Relaxed structures from a DFT study of the coincidence interface of Al-terminated θ-CuAl2(001) with N-terminated WC-type TaN(0001)

They can include metastable forms and reference structures, such as a clean host or a free molecule. Learned potentials proposed many of the starting structures, and made any amorphous part.

A periodic cell (Al70Cu35N60Ta45), relaxed in r2SCAN with the first 48 atoms held:
210
Lattice="6.0007 6.0007 -0.0006 -12.0015 6.0007 -0.0152 1.5659 -1.2793 23.6421" pbc="T T T"
Al -8.074 5.601 0.441
Al -1.45 0.996 0.489
Al -2.293 3.872 0.487
Al 1.599 7.714 0.482
Al -3.996 9.331 0.515
Al -6.825 10.152 0.461
Al 1.628 1.813 0.576
Al 0.846 4.563 0.598
Cu -5.98 7.373 0.611
Al -0.714 9.259 0.893
Cu -3.841 5.902 1.234
Al -1.35 6.651 1.284
Al -6.101 5.564 2.236
Al -7.888 7.92 2.162
Cu -2.649 1.955 2.321
Cu -5.014 10.534 2.428
Cu 1.982 3.506 2.487
Cu -4.348 3.861 2.459
Ta -8.792 6.501 21.637
Ta 0.441 1.294 21.697
Ta -2.379 2.1 21.724
Ta -5.167 2.895 21.742
Ta 2.414 3.296 21.659
Ta -8.007 3.704 21.722
Ta -0.363 4.107 21.736
Ta 4.445 5.267 21.725
Ta -6.003 5.741 21.702
Ta 1.62 6.073 21.738
Ta -3.972 7.672 21.686
Ta -6.811 8.509 21.743
Ta -4.737 10.483 21.701
Ta -3.17 4.881 21.793
Ta -1.151 6.881 21.773
N -4.884 4.519 23.048
N -5.588 7.357 23.024
N 1.65 0.088 23.08
N -1.157 0.886 23.14
N -3.944 1.644 23.102
N 3.539 2.09 23.061
N 0.851 2.896 23.087
N -1.916 3.66 23.081
N 5.71 4.121 23.144
N 2.834 4.846 23.128
N -7.643 5.353 23.067
N 0.045 5.705 23.078
N -2.757 6.54 23.082
N -3.585 9.213 23.106
N -0.752 8.518 23.296
Cu -0.265 2.596 2.354
Cu 0.58 7.698 2.718
Cu 4.334 4.389 2.811
Cu -1.966 4.684 2.78
Cu -8.52 5.164 2.817
Cu -5.391 7.986 2.851
Al -10.36 6.823 3.143
Al 2.294 5.918 3.49
Al -3.913 6.037 3.819
Al -3.275 8.939 3.772
Al -1.068 0.698 3.882
Al 0.165 4.279 4.242
Al -1.294 6.939 4.152
Al -5.974 3.78 4.327
Al -3.097 2.739 4.439
Al -7.175 6.742 4.414
Al 3.098 2.749 4.545
Al -5.979 9.89 4.537
Cu 0.803 1.92 5.16
Cu -8.109 4.622 5.235
Cu -2.126 4.851 5.237
Cu 3.908 4.867 5.317
Cu 0.839 7.587 5.258
Cu -5.088 7.706 5.295
Al -9.247 6.721 6.369
Al -1.169 2.746 6.476
Al 5.913 5.794 6.547
Al -3.101 6.815 6.507
Al 2.89 6.776 6.522
Al -4.153 9.803 6.506
Al -4.261 3.815 6.555
Al -6.102 5.679 6.609
Al -1.188 8.674 6.581
Al 1.792 3.856 6.688
Al -0.102 5.707 6.665
Al -7.271 8.667 6.663
Cu -8.199 4.8 7.642
Cu -2.172 4.776 7.637
Cu 0.827 1.77 7.717
Cu -5.144 7.792 7.672
Cu 3.887 4.793 7.794
Cu 0.837 7.73 7.773
Al -3.095 2.767 8.691
Al -4.221 5.705 8.798
Al -10.198 5.832 8.831
Al -1.193 0.844 8.883
Al -0.145 3.711 8.917
Al -6.209 3.823 8.87
Al -1.263 6.775 8.92
Al -7.205 6.854 8.886
Al -3.141 8.789 8.869
Al -6.184 9.789 8.909
Al 2.822 2.765 9.024
Al 1.901 5.617 8.968
Cu -2.12 4.693 10.105
Cu -8.256 4.806 10.088
Cu -5.092 7.811 10.096
Al 0.925 7.733 10.306
Cu -4.37 4.006 10.768
Al 0.499 1.498 11.024
Al 4.184 5.152 11.008
Al -2.32 2.2 11.119
Al -8.837 6.899 11.148
Al -4.956 10.618 11.075
Al -6.132 5.756 11.193
Al -3.358 6.476 11.21
Cu -6.76 3.209 11.313
Cu -7.006 8.717 11.281
Cu 2.373 3.297 11.403
Cu -0.217 3.943 11.441
Cu 1.786 5.843 11.443
Cu -0.906 6.56 11.434
Cu -3.235 8.947 11.404
Al -0.022 -0.256 13.32
Al 4.007 3.69 13.348
Al -9.177 4.881 13.283
Al -7.182 6.919 13.348
Al -2.231 7.974 13.326
Al -5.162 8.909 13.281
Al 2.005 1.71 13.388
Al -0.829 2.551 13.402
Al -6.305 4.102 13.449
Al 1.242 4.467 13.386
Al -1.522 5.204 13.377
Al 3.169 6.548 13.38
Al 0.516 7.235 13.358
Al -4.389 6.024 13.48
N 1.619 0.086 14.435
N -1.183 0.899 14.423
N 5.632 4.101 14.425
N -7.597 5.284 14.411
N -5.564 7.321 14.402
N -3.568 9.29 14.444
N 3.633 2.084 14.465
N 0.836 2.875 14.479
N -1.913 3.71 14.517
N -4.826 4.539 14.529
N 2.849 4.873 14.47
N 0.048 5.671 14.502
N -2.748 6.475 14.467
N 2.01 7.628 14.507
N -0.743 8.466 14.456
Ta 0.419 1.289 15.916
Ta -2.393 2.109 15.887
Ta -5.153 2.888 15.893
Ta 2.436 3.285 15.927
Ta -7.978 3.686 15.905
Ta -0.363 4.087 15.946
Ta -3.17 4.873 15.899
Ta 4.429 5.296 15.911
Ta -5.985 5.703 15.922
Ta 1.634 6.08 15.941
Ta -8.779 6.486 15.901
Ta -1.163 6.883 15.939
Ta -3.966 7.699 15.907
Ta -6.767 8.5 15.901
Ta -4.775 10.495 15.892
N -1.182 0.897 17.35
N -4.777 4.496 17.35
N -7.582 5.288 17.344
N -5.572 7.303 17.346
N -3.573 9.294 17.341
N 1.622 0.089 17.352
N -3.976 1.696 17.356
N 3.631 2.091 17.354
N 0.826 2.886 17.359
N -1.979 3.695 17.359
N 5.629 4.095 17.356
N 2.836 4.893 17.36
N 0.023 5.698 17.382
N -2.774 6.489 17.36
N -0.769 8.495 17.357
Ta 0.422 1.288 18.802
Ta -2.375 2.093 18.817
Ta -5.173 2.893 18.823
Ta 2.429 3.292 18.801
Ta -7.967 3.685 18.81
Ta -0.376 4.093 18.829
Ta -3.174 4.89 18.832
Ta 4.432 5.293 18.812
Ta -5.971 5.691 18.809
Ta 1.629 6.095 18.829
Ta -8.774 6.488 18.785
Ta -1.17 6.892 18.836
Ta -3.968 7.685 18.807
Ta -6.77 8.494 18.805
Ta -4.772 10.487 18.799
N 1.615 0.093 20.229
N -1.176 0.891 20.237
N 3.624 2.1 20.226
N 0.821 2.889 20.226
N 2.836 4.898 20.238
N -7.58 5.293 20.224
N -5.589 7.307 20.225
N -3.57 9.29 20.229
N -3.978 1.7 20.259
N -1.983 3.697 20.266
N 5.629 4.093 20.256
N -4.778 4.497 20.264
N 0.024 5.701 20.264
N -2.765 6.478 20.265
N -0.772 8.499 20.261

A periodic cell (Al70Cu35N60Ta45), relaxed in r2SCAN with the first 48 atoms held:
210
Lattice="6.0007 6.0007 0 -12.0015 6.0007 0 1.5852 -1.3009 23.6396" pbc="T T T"
Al -8.074 5.601 0.441
Al -1.45 0.996 0.473
Al -2.293 3.872 0.487
Al 1.599 7.714 0.482
Al -3.996 9.331 0.515
Al -6.825 10.152 0.461
Al 1.628 1.813 0.561
Al 0.846 4.563 0.598
Cu -5.98 7.373 0.611
Al -0.714 9.259 0.893
Cu -3.841 5.902 1.234
Al -1.35 6.651 1.284
Al -6.101 5.564 2.236
Al -7.888 7.92 2.162
Cu -2.649 1.955 2.321
Cu -5.014 10.534 2.428
Cu 1.982 3.506 2.487
Cu -4.348 3.861 2.458
Ta -8.792 6.501 21.637
Ta 0.441 1.294 21.697
Ta -2.379 2.1 21.724
Ta -5.167 2.895 21.742
Ta 2.414 3.296 21.659
Ta -8.007 3.704 21.722
Ta -0.363 4.107 21.736
Ta 4.445 5.267 21.725
Ta -6.003 5.741 21.702
Ta 1.62 6.073 21.738
Ta -3.972 7.672 21.686
Ta -6.811 8.509 21.743
Ta -4.737 10.483 21.701
Ta -3.17 4.881 21.793
Ta -1.151 6.881 21.773
N 3.539 2.09 23.045
N -4.884 4.519 23.048
N -5.588 7.357 23.024
N 1.65 0.088 23.064
N -1.157 0.886 23.14
N -3.944 1.644 23.102
N 0.851 2.896 23.087
N -1.916 3.66 23.081
N 5.71 4.121 23.129
N 2.834 4.846 23.128
N -7.643 5.353 23.067
N 0.045 5.705 23.078
N -2.757 6.54 23.082
N -3.585 9.213 23.106
N -0.752 8.518 23.296
Cu -0.265 2.596 2.354
Cu 0.58 7.698 2.718
Cu 4.334 4.39 2.811
Cu -1.967 4.685 2.78
Cu -8.519 5.163 2.816
Cu -5.391 7.986 2.851
Al -10.36 6.823 3.143
Al 2.293 5.918 3.489
Al -3.913 6.037 3.819
Al -3.275 8.939 3.772
Al -1.068 0.699 3.882
Al 0.165 4.279 4.243
Al -1.294 6.938 4.152
Al -5.975 3.78 4.326
Al -3.096 2.739 4.438
Al -7.175 6.742 4.414
Al 3.098 2.75 4.53
Al -5.978 9.89 4.537
Cu 0.804 1.921 5.16
Cu -8.109 4.622 5.235
Cu -2.126 4.852 5.237
Cu 3.909 4.868 5.317
Cu 0.839 7.589 5.257
Cu -5.088 7.707 5.294
Al -9.246 6.722 6.37
Al -1.168 2.747 6.475
Al 5.914 5.796 6.531
Al -3.101 6.815 6.507
Al 2.89 6.777 6.522
Al -4.154 9.803 6.506
Al -4.26 3.816 6.553
Al -6.102 5.679 6.609
Al -1.188 8.675 6.581
Al 1.793 3.858 6.688
Al -0.102 5.707 6.664
Al -7.271 8.668 6.662
Cu -8.2 4.801 7.641
Cu -2.171 4.777 7.637
Cu 0.828 1.771 7.717
Cu -5.145 7.792 7.672
Cu 3.888 4.794 7.793
Cu 0.837 7.731 7.772
Al -3.094 2.768 8.69
Al -4.221 5.705 8.797
Al -10.198 5.832 8.83
Al -1.193 0.845 8.882
Al -0.144 3.712 8.917
Al -6.209 3.823 8.868
Al -1.263 6.776 8.92
Al -7.205 6.855 8.886
Al -3.14 8.789 8.869
Al -6.184 9.789 8.91
Al 2.823 2.766 9.009
Al 1.903 5.618 8.968
Cu -2.119 4.694 10.105
Cu -8.255 4.805 10.087
Cu -5.092 7.81 10.096
Al 0.925 7.732 10.306
Cu -4.37 4.005 10.764
Al 0.499 1.497 11.023
Al 4.184 5.152 10.993
Al -2.321 2.198 11.119
Al -8.837 6.899 11.147
Al -4.955 10.617 11.074
Al -6.132 5.756 11.193
Al -3.359 6.475 11.21
Cu -6.758 3.21 11.312
Cu -7.006 8.716 11.281
Cu 2.372 3.297 11.403
Cu -0.218 3.942 11.427
Cu 1.786 5.842 11.444
Cu -0.908 6.562 11.434
Cu -3.234 8.946 11.403
Al -0.022 -0.257 13.304
Al 4.007 3.69 13.348
Al -9.177 4.881 13.283
Al -7.182 6.918 13.347
Al -2.231 7.974 13.326
Al -5.162 8.908 13.281
Al 2.005 1.71 13.388
Al -0.829 2.551 13.402
Al -6.305 4.102 13.45
Al 1.242 4.467 13.386
Al -1.522 5.204 13.378
Al 3.169 6.547 13.38
Al 0.516 7.234 13.359
Al -4.389 6.025 13.48
N 1.619 0.085 14.42
N -1.183 0.898 14.423
N 3.633 2.084 14.45
N 5.632 4.101 14.41
N -7.597 5.284 14.411
N -5.564 7.321 14.403
N -3.568 9.29 14.444
N 0.836 2.875 14.479
N -1.914 3.71 14.517
N -4.826 4.539 14.528
N 2.849 4.873 14.47
N 0.048 5.671 14.502
N -2.748 6.475 14.467
N 2.01 7.628 14.508
N -0.744 8.466 14.456
Ta 0.419 1.289 15.916
Ta -2.393 2.108 15.887
Ta -5.153 2.888 15.893
Ta 2.436 3.284 15.927
Ta -7.978 3.686 15.906
Ta -0.363 4.087 15.946
Ta -3.171 4.873 15.899
Ta 4.429 5.296 15.911
Ta -5.985 5.702 15.922
Ta 1.634 6.08 15.941
Ta -8.779 6.486 15.901
Ta -1.163 6.883 15.939
Ta -3.966 7.699 15.907
Ta -6.767 8.499 15.901
Ta -4.775 10.494 15.892
N 1.622 0.088 17.337
N -1.182 0.897 17.35
N 3.631 2.091 17.339
N 5.629 4.095 17.341
N -4.777 4.495 17.35
N -7.582 5.287 17.344
N -5.572 7.303 17.346
N -3.574 9.293 17.341
N -3.976 1.695 17.356
N 0.826 2.886 17.36
N -1.979 3.695 17.359
N 2.836 4.892 17.36
N 0.023 5.698 17.382
N -2.774 6.488 17.36
N -0.769 8.495 17.357
Ta 0.422 1.288 18.802
Ta -2.375 2.092 18.817
Ta -5.173 2.893 18.823
Ta 2.429 3.292 18.801
Ta -7.967 3.684 18.81
Ta -0.376 4.092 18.829
Ta -3.174 4.89 18.832
Ta 4.432 5.293 18.812
Ta -5.971 5.691 18.809
Ta 1.629 6.095 18.829
Ta -8.774 6.488 18.785
Ta -1.17 6.892 18.836
Ta -3.968 7.685 18.807
Ta -6.77 8.493 18.805
Ta -4.772 10.487 18.799
N 1.615 0.093 20.214
N -1.176 0.891 20.237
N 3.624 2.099 20.211
N 0.821 2.889 20.226
N 5.629 4.093 20.24
N 2.836 4.898 20.238
N -7.58 5.293 20.224
N -5.589 7.307 20.225
N -3.571 9.29 20.229
N -3.978 1.7 20.259
N -1.983 3.697 20.266
N -4.778 4.497 20.264
N 0.024 5.701 20.264
N -2.765 6.478 20.265
N -0.772 8.499 20.261

A periodic cell (Al70Cu35N60Ta45), relaxed in r2SCAN with the first 48 atoms held:
210
Lattice="6.0007 6.0007 0 -12.0015 6.0007 0 1.5852 -1.3009 23.6396" pbc="T T T"
Al -8.074 5.601 0.441
Al -1.45 0.996 0.473
Al -2.293 3.872 0.487
Al 1.599 7.714 0.482
Al -3.996 9.331 0.515
Al -6.825 10.152 0.461
Al 1.628 1.813 0.561
Al 0.846 4.563 0.598
Cu -5.98 7.373 0.611
Al -0.714 9.259 0.893
Cu -3.841 5.902 1.234
Al -1.35 6.651 1.284
Al -6.101 5.564 2.236
Al -7.888 7.92 2.162
Cu -2.649 1.955 2.321
Cu -5.014 10.534 2.428
Cu 1.982 3.506 2.487
Cu -4.348 3.861 2.458
Ta -8.792 6.501 21.637
Ta 0.441 1.294 21.697
Ta -2.379 2.1 21.724
Ta -5.167 2.895 21.742
Ta 2.414 3.296 21.659
Ta -8.007 3.704 21.722
Ta -0.363 4.107 21.736
Ta 4.445 5.267 21.725
Ta -6.003 5.741 21.702
Ta 1.62 6.073 21.738
Ta -3.972 7.672 21.686
Ta -6.811 8.509 21.743
Ta -4.737 10.483 21.701
Ta -3.17 4.881 21.793
Ta -1.151 6.881 21.773
N 3.539 2.09 23.045
N -4.884 4.519 23.048
N -5.588 7.357 23.024
N 1.65 0.088 23.064
N -1.157 0.886 23.14
N -3.944 1.644 23.102
N 0.851 2.896 23.087
N -1.916 3.66 23.081
N 5.71 4.121 23.129
N 2.834 4.846 23.128
N -7.643 5.353 23.067
N 0.045 5.705 23.078
N -2.757 6.54 23.082
N -3.585 9.213 23.106
N -0.752 8.518 23.296
Cu -0.268 2.579 2.342
Cu 0.581 7.705 2.698
Cu 4.325 4.4 2.82
Cu -1.964 4.683 2.767
Cu -8.529 5.192 2.812
Cu -5.404 8.011 2.841
Al -10.385 6.833 3.167
Al 2.277 5.913 3.497
Al -3.907 6.068 3.793
Al -3.27 8.95 3.752
Al -1.087 0.709 3.928
Al -1.282 6.946 4.118
Al 0.17 4.247 4.243
Al -5.999 3.804 4.299
Al -3.074 2.763 4.426
Al -7.19 6.766 4.404
Al 3.064 2.765 4.539
Al -5.975 9.944 4.543
Cu 0.787 1.905 5.23
Cu -8.121 4.649 5.218
Cu -2.121 4.876 5.206
Cu 0.849 7.634 5.217
Cu -5.096 7.739 5.263
Cu 3.896 4.865 5.358
Al -9.27 6.747 6.398
Al -3.1 6.862 6.447
Al -1.185 2.78 6.489
Al -4.251 3.877 6.496
Al 2.889 6.805 6.504
Al -1.194 8.702 6.536
Al -4.138 9.814 6.489
Al -6.097 5.721 6.573
Al -0.113 5.764 6.603
Al 5.895 5.804 6.591
Al -7.265 8.686 6.638
Al 1.763 3.842 6.703
Cu -8.185 4.823 7.609
Cu -2.178 4.865 7.605
Cu -5.13 7.811 7.636
Cu 0.836 7.783 7.73
Cu 0.773 1.773 7.843
Cu 3.866 4.791 7.85
Al -3.136 2.895 8.646
Al -6.106 3.889 8.783
Al -4.179 5.785 8.808
Al -1.365 0.924 8.915
Al -0.232 3.84 8.866
Al 1.773 5.681 8.868
Al -10.175 5.755 8.862
Al -7.19 6.883 8.858
Al -1.234 6.874 8.9
Al -3.119 8.806 8.907
Al -6.07 9.794 8.851
Al 2.844 2.679 8.982
Cu -8.139 4.831 9.994
Cu -5.116 7.828 10.031
Cu -2.128 4.864 10.111
Al 1.027 7.771 10.315
Al 3.901 4.723 10.444
Al 0.669 1.745 10.522
Cu -4.398 4.095 10.774
Al -2.363 2.617 11.119
Al -6.126 5.869 11.197
Al -3.313 6.727 11.197
Al -8.855 6.78 11.196
Al -1.073 9.068 11.204
Al -5.413 10.927 11.232
Cu -0.195 4.001 11.414
Cu 1.885 5.839 11.431
Cu -0.829 6.578 11.431
Cu -6.977 8.613 11.351
Cu 2.372 3.179 11.47
Cu -3.581 9.273 11.469
Cu -1.196 0.607 11.573
Al 2.027 1.638 13.447
Al 4.085 3.697 13.382
Al 1.263 4.446 13.376
Al -9.26 4.943 13.378
Al -1.513 5.197 13.376
Al -7.185 6.909 13.398
Al 0.514 7.224 13.389
Al -2.331 8.043 13.384
Al -5.233 8.965 13.375
Al -0.833 2.496 13.452
Al -6.317 4.113 13.454
Al -4.391 6.028 13.46
Al 3.21 6.543 13.47
N 0.838 2.855 14.444
N 2.863 4.86 14.443
N -7.59 5.273 14.427
N -5.556 7.304 14.422
N -0.75 8.461 14.445
N 1.686 0.093 14.516
N -1.234 0.953 14.534
N 3.642 2.078 14.475
N -1.914 3.711 14.514
N 5.618 4.023 14.513
N -4.824 4.536 14.52
N 0.054 5.661 14.492
N -2.745 6.465 14.45
N 2.004 7.629 14.51
N -3.559 9.272 14.465
Ta 0.416 1.264 15.89
Ta -2.397 2.112 15.908
Ta -5.156 2.884 15.895
Ta 2.438 3.279 15.925
Ta -7.974 3.679 15.922
Ta -0.359 4.081 15.944
Ta -3.17 4.87 15.897
Ta 4.451 5.294 15.887
Ta -5.977 5.691 15.933
Ta 1.635 6.072 15.944
Ta -8.765 6.479 15.932
Ta -1.162 6.877 15.936
Ta -3.965 7.688 15.924
Ta -6.766 8.481 15.933
Ta -4.785 10.497 15.885
N 1.623 0.083 17.346
N -1.18 0.892 17.352
N -3.98 1.689 17.367
N 3.626 2.092 17.363
N 0.826 2.878 17.358
N -1.975 3.696 17.369
N 5.63 4.09 17.35
N -4.772 4.488 17.356
N 2.841 4.889 17.359
N -7.574 5.275 17.363
N 0.025 5.693 17.382
N -2.769 6.482 17.366
N -5.563 7.29 17.366
N -0.767 8.487 17.364
N -3.571 9.287 17.356
Ta 0.423 1.286 18.798
Ta -2.373 2.089 18.821
Ta -5.171 2.887 18.826
Ta 2.428 3.29 18.8
Ta -7.966 3.679 18.816
Ta -0.373 4.088 18.828
Ta -3.17 4.885 18.834
Ta 4.433 5.29 18.808
Ta -5.968 5.685 18.816
Ta 1.631 6.09 18.828
Ta -8.773 6.484 18.795
Ta -1.168 6.886 18.838
Ta -3.965 7.68 18.813
Ta -6.769 8.49 18.814
Ta -4.771 10.484 18.801
N 1.614 0.091 20.218
N -1.175 0.889 20.24
N 3.623 2.099 20.217
N 0.821 2.887 20.228
N 5.629 4.093 20.245
N 2.837 4.897 20.24
N -7.578 5.29 20.231
N -5.587 7.305 20.231
N -3.57 9.288 20.234
N -3.977 1.697 20.263
N -1.981 3.696 20.269
N -4.776 4.494 20.268
N 0.026 5.698 20.266
N -2.763 6.475 20.269
N -0.771 8.496 20.265

A periodic cell (Al70Cu35N60Ta45), relaxed in r2SCAN with the first 48 atoms held:
210
Lattice="6.0007 6.0007 0 -12.0015 6.0007 0 1.5852 -1.3009 23.6396" pbc="T T T"
Al -8.074 5.601 0.441
Al -1.45 0.996 0.473
Al -2.293 3.872 0.487
Al 1.599 7.714 0.482
Al -3.996 9.331 0.515
Al -6.825 10.152 0.461
Al 1.628 1.813 0.561
Al 0.846 4.563 0.598
Cu -5.98 7.373 0.611
Al -0.714 9.259 0.893
Cu -3.841 5.902 1.234
Al -1.35 6.651 1.284
Al -6.101 5.564 2.236
Al -7.888 7.92 2.162
Cu -2.649 1.955 2.321
Cu -5.014 10.534 2.428
Cu 1.982 3.506 2.487
Cu -4.348 3.861 2.458
Ta -8.792 6.501 21.637
Ta 0.441 1.294 21.697
Ta -2.379 2.1 21.724
Ta -5.167 2.895 21.742
Ta 2.414 3.296 21.659
Ta -8.007 3.704 21.722
Ta -0.363 4.107 21.736
Ta 4.445 5.267 21.725
Ta -6.003 5.741 21.702
Ta 1.62 6.073 21.738
Ta -3.972 7.672 21.686
Ta -6.811 8.509 21.743
Ta -4.737 10.483 21.701
Ta -3.17 4.881 21.793
Ta -1.151 6.881 21.773
N 3.539 2.09 23.045
N -4.884 4.519 23.048
N -5.588 7.357 23.024
N 1.65 0.088 23.064
N -1.157 0.886 23.14
N -3.944 1.644 23.102
N 0.851 2.896 23.087
N -1.916 3.66 23.081
N 5.71 4.121 23.129
N 2.834 4.846 23.128
N -7.643 5.353 23.067
N 0.045 5.705 23.078
N -2.757 6.54 23.082
N -3.585 9.213 23.106
N -0.752 8.518 23.296
Cu -0.266 2.564 2.332
Cu 0.579 7.699 2.707
Cu 4.323 4.403 2.822
Cu -1.97 4.674 2.761
Cu -8.531 5.176 2.81
Cu -5.418 8.004 2.846
Al -10.391 6.823 3.164
Al 2.263 5.9 3.509
Al -3.278 8.933 3.741
Al -3.913 6.07 3.782
Al -1.114 0.723 3.957
Al -1.298 6.913 4.113
Al 0.144 4.218 4.232
Al -6.039 3.761 4.283
Al -3.157 2.725 4.422
Al -7.208 6.739 4.407
Al 3.056 2.748 4.535
Al -5.984 9.931 4.544
Cu 0.782 1.882 5.222
Cu -8.144 4.616 5.222
Cu -2.173 4.84 5.193
Cu 0.8 7.597 5.246
Cu -5.115 7.712 5.263
Cu 3.881 4.847 5.371
Al -1.243 2.708 6.409
Al -9.284 6.708 6.371
Al -4.317 3.805 6.522
Al -3.133 6.821 6.463
Al 2.834 6.762 6.522
Al -4.163 9.777 6.499
Al -6.138 5.672 6.588
Al -0.161 5.718 6.589
Al 5.869 5.776 6.599
Al -7.291 8.661 6.638
Al -1.226 8.67 6.563
Al 1.752 3.832 6.685
Cu -8.219 4.786 7.626
Cu -2.237 4.794 7.589
Cu -5.168 7.768 7.63
Cu 0.758 1.742 7.819
Cu 0.782 7.716 7.769
Cu 3.839 4.768 7.879
Al -3.205 2.833 8.674
Al -0.278 3.791 8.687
Al -10.191 5.739 8.831
Al -4.252 5.7 8.77
Al -6.069 9.754 8.846
Al -1.385 0.914 8.922
Al -6.219 3.803 8.862
Al 1.73 5.63 8.94
Al -7.235 6.831 8.862
Al -1.289 6.785 8.904
Al -3.144 8.758 8.916
Al 2.84 2.665 8.97
Cu -8.236 4.796 10.043
Cu -5.151 7.759 10.013
Cu -2.169 4.751 10.115
Al 0.868 7.744 10.379
Al 0.681 1.731 10.486
Al 3.969 4.705 10.453
Cu -4.441 4.056 10.791
Al -2.53 2.44 11.147
Al 0.004 4.34 11.206
Al -6.184 5.789 11.205
Al -3.431 6.608 11.194
Al -8.848 6.816 11.182
Al -5.311 10.878 11.213
Cu -6.907 3.22 11.319
Cu -6.948 8.603 11.367
Cu -3.523 9.152 11.449
Cu 2.367 3.207 11.467
Cu 2.036 5.932 11.472
Cu -1.014 6.651 11.454
Cu -1.115 0.587 11.595
Al -2.282 8.038 13.319
Al 2.024 1.637 13.441
Al -0.824 2.501 13.428
Al 4.107 3.699 13.38
Al 1.31 4.469 13.43
Al -9.245 4.935 13.357
Al -1.521 5.243 13.416
Al -7.181 6.921 13.402
Al 0.53 7.237 13.356
Al -5.212 8.965 13.377
Al -6.316 4.106 13.455
Al -4.391 6.039 13.487
Al 3.229 6.557 13.506
N 0.841 2.865 14.432
N -7.585 5.279 14.425
N -5.553 7.309 14.429
N -0.739 8.464 14.445
N 1.696 0.095 14.513
N -1.222 0.962 14.538
N 3.644 2.084 14.472
N -1.899 3.72 14.499
N 5.628 4.026 14.515
N -4.822 4.539 14.524
N 2.885 4.865 14.46
N 0.073 5.671 14.487
N -2.742 6.482 14.458
N 2.007 7.638 14.521
N -3.548 9.277 14.454
Ta 0.423 1.27 15.888
Ta -2.389 2.121 15.909
Ta -5.149 2.89 15.897
Ta 2.447 3.281 15.929
Ta -7.969 3.683 15.917
Ta -0.352 4.088 15.942
Ta -3.165 4.876 15.899
Ta 4.462 5.297 15.894
Ta -5.973 5.695 15.935
Ta -8.761 6.482 15.93
Ta -1.155 6.886 15.936
Ta -3.956 7.696 15.921
Ta -6.76 8.484 15.934
Ta -4.777 10.503 15.882
Ta 1.642 6.081 15.952
N 1.628 0.087 17.345
N -1.174 0.897 17.353
N -3.975 1.695 17.369
N 3.63 2.096 17.363
N 0.831 2.882 17.358
N -1.969 3.702 17.368
N 5.636 4.093 17.351
N -4.767 4.492 17.357
N 2.847 4.892 17.362
N -7.57 5.279 17.363
N 0.03 5.698 17.383
N -2.764 6.487 17.365
N -5.558 7.294 17.366
N -0.762 8.491 17.364
N -3.566 9.291 17.354
Ta 0.427 1.288 18.797
Ta -2.369 2.093 18.822
Ta -5.168 2.89 18.827
Ta 2.432 3.292 18.801
Ta -7.963 3.682 18.815
Ta -0.369 4.091 18.828
Ta -3.167 4.889 18.834
Ta 4.437 5.293 18.81
Ta -5.965 5.688 18.816
Ta 1.635 6.093 18.831
Ta -8.769 6.486 18.794
Ta -1.165 6.89 18.838
Ta -3.962 7.683 18.812
Ta -6.766 8.492 18.815
Ta -4.767 10.486 18.8
N 1.616 0.093 20.217
N -1.173 0.891 20.24
N 3.625 2.101 20.217
N 0.823 2.889 20.227
N 5.631 4.094 20.245
N 2.839 4.899 20.241
N -7.577 5.291 20.23
N -5.585 7.306 20.231
N -3.568 9.29 20.234
N -3.975 1.699 20.263
N -1.979 3.697 20.269
N -4.774 4.496 20.268
N 0.027 5.7 20.266
N -2.761 6.477 20.269
N -0.769 8.498 20.265
